Relaxed crystal structures

LaVO4 (I41/amd), relaxed in HSEsol:
{"group": "I4_1/amd", "origin": 2, "cell": {"a": 7.403, "c": 6.464}, "sites": [["La", "4a", 0, 0.75, 0.125], ["V", "4b", 0, 0.25, 0.375], ["O", "16h", 0, 0.0737, 0.2085]]}

CaAgVO4 (Pnma), relaxed in r2SCAN:
{"group": "Pnma", "cell": {"a": 10.033, "b": 7.082, "c": 5.438}, "sites": [["Ag", "4c", 0.1511, 0.25, 0.4947], ["Ca", "4a", 0, 0, 0], ["V", "4c", 0.3211, 0.25, 0.0027], ["O", "4c", 0.1481, 0.25, 0.0503], ["O", "4c", 0.3724, 0.25, 0.6973], ["O", "8d", 0.1178, 0.5552, 0.6434]]}
